Relaxed crystal structures

Gd2SnS5 (Pbam), relaxed in r2SCAN+rVV10:
{"group": "Pbam", "cell": {"a": 11.32, "b": 7.744, "c": 3.824}, "sites": [["Gd", "4h", 0.3272, 0.0337, 0.5], ["Sn", "2a", 0, 0, 0], ["S", "2c", 0, 0.5, 0], ["S", "4h", 0.0931, 0.172, 0.5], ["S", "4g", 0.3051, 0.3269, 0]]}

Tl2SiS3 (P-1), relaxed in r2SCAN+rVV10:
{"group": "P-1", "cell": {"a": 7.401, "b": 6.992, "c": 8.367, "alpha": 104.12, "beta": 112.2, "gamma": 111.79}, "sites": [["Tl", "2i", 0.3035, 0.6037, 0.1085], ["Tl", "2i", 0.7655, 0.1692, 0.5039], ["Si", "2i", 0.9062, 1.0263, 0.1243], ["S", "2i", 0.2527, 0.1322, 0.1885], ["S", "2i", 0.8681, 0.302, 0.2287], ["S", "2i", 0.7942, 0.78, 0.2202]]}

TlFe2S2 (Cmmm), relaxed in r2SCAN+rVV10:
{"group": "Cmmm", "cell": {"a": 5.283, "b": 13.699, "c": 5.294}, "sites": [["Tl", "2a", 0, 0, 0], ["Tl", "2c", 0.5, 0, 0.5], ["Fe", "8m", 0.25, 0.25, 0.2337], ["S", "4i", 0, 0.3611, 0], ["S", "4j", 0, 0.1537, 0.5]]}

TlFe4S4 (I4/mmm), relaxed in r2SCAN+rVV10:
{"group": "I4/mmm", "cell": {"a": 3.803, "c": 22.978}, "sites": [["Tl", "2a", 0, 0, 0], ["Fe", "8g", 0, 0.5, 0.1423], ["S", "4e", 0, 0, 0.4143], ["S", "4e", 0, 0, 0.1966]]}

Li5TlS4 (P-3m1), relaxed in r2SCAN+rVV10:
{"group": "P-3m1", "cell": {"a": 4.023, "c": 26.228}, "sites": [["S", "2d", "1/3", "2/3", 0.0624], ["Li", "2d", "1/3", "2/3", 0.9687], ["Li", "2c", 0, 0, 0.0936], ["Li", "2d", "1/3", "2/3", 0.1559], ["S", "2c", 0, 0, 0.1873], ["Li", "2d", "1/3", "2/3", 0.7846], ["Li", "2c", 0, 0, 0.286], ["S", "2d", "1/3", "2/3", 0.6919], ["Tl", "2d", "1/3", "2/3", 0.5991], ["S", "2d", "1/3", "2/3", 0.4451]]}

Li10Tl2S7 (P3m1), relaxed in r2SCAN+rVV10:
{"group": "P3m1", "cell": {"a": 4.023, "c": 24.604}, "sites": [["Li", "1b", "1/3", "2/3", 0.9661], ["Li", "1c", "2/3", "1/3", 0.0328], ["Li", "1a", 0, 0, 0.0992], ["Li", "1a", 0, 0, 0.8998], ["Li", "1b", "1/3", "2/3", 0.1656], ["Li", "1c", "2/3", "1/3", 0.8331], ["Li", "1c", "2/3", "1/3", 0.2289], ["Li", "1b", "1/3", "2/3", 0.7675], ["Li", "1a", 0, 0, 0.3045], ["Li", "1a", 0, 0, 0.6993], ["Tl", "1c", "2/3", "1/3", 0.4271], ["Tl", "1c", "2/3", "1/3", 0.5954], ["S", "1b", "1/3", "2/3", 0.6686], ["S", "1a", 0, 0, 0.8007], ["S", "1c", "2/3", "1/3", 0.9337], ["S", "1b", "1/3", "2/3", 0.0667], ["S", "1a", 0, 0, 0.1999], ["S", "1c", "2/3", "1/3", 0.3284], ["S", "1a", 0, 0, 0.4754]]}

TlCu4S3 (P4/mmm), relaxed in r2SCAN+rVV10:
{"group": "P4/mmm", "cell": {"a": 3.83, "c": 9.332}, "sites": [["Tl", "1a", 0, 0, 0], ["Cu", "4i", 0, 0.5, 0.3412], ["S", "1b", 0, 0, 0.5], ["S", "2h", 0.5, 0.5, 0.2073]]}

Li10Tl2S7 (R3m), relaxed in r2SCAN+rVV10:
{"group": "R3m", "cell": {"a": 4.025, "c": 73.242}, "sites": [["Li", "3a", 0, 0, 0.3219], ["Li", "3a", 0, 0, 0.6776], ["Li", "3a", 0, 0, 0.0333], ["Li", "3a", 0, 0, 0.9663], ["Li", "3a", 0, 0, 0.3889], ["Li", "3a", 0, 0, 0.6106], ["Li", "3a", 0, 0, 0.7435], ["Li", "3a", 0, 0, 0.2552], ["Li", "3a", 0, 0, 0.1022], ["Li", "3a", 0, 0, 0.899], ["Tl", "3a", 0, 0, 0.8101], ["Tl", "3a", 0, 0, 0.5307], ["S", "3a", 0, 0, 0.2219], ["S", "3a", 0, 0, 0.933], ["S", "3a", 0, 0, 0.6443], ["S", "3a", 0, 0, 0.3556], ["S", "3a", 0, 0, 0.0671], ["S", "3a", 0, 0, 0.7769], ["S", "3a", 0, 0, 0.1596]]}

Li10Tl2S7 (Pmm2), relaxed in r2SCAN+rVV10:
{"group": "Pmm2", "cell": {"a": 3.986, "b": 4.024, "c": 21.114}, "sites": [["Tl", "1c", 0.5, 0, 0], ["Tl", "1a", 0, 0, 0.8235], ["Li", "1a", 0, 0, 0.1347], ["Li", "1d", 0.5, 0.5, 0.1352], ["Li", "1a", 0, 0, 0.2692], ["Li", "1d", 0.5, 0.5, 0.2689], ["Li", "1a", 0, 0, 0.4032], ["Li", "1d", 0.5, 0.5, 0.4039], ["Li", "1a", 0, 0, 0.5374], ["Li", "1d", 0.5, 0.5, 0.5387], ["Li", "1a", 0, 0, 0.6689], ["Li", "1d", 0.5, 0.5, 0.6767], ["S", "1b", 0, 0.5, 0.0708], ["S", "1c", 0.5, 0, 0.2045], ["S", "1b", 0, 0.5, 0.339], ["S", "1c", 0.5, 0, 0.4734], ["S", "1b", 0, 0.5, 0.608], ["S", "1c", 0.5, 0, 0.7389], ["S", "1b", 0, 0.5, 0.8917]]}
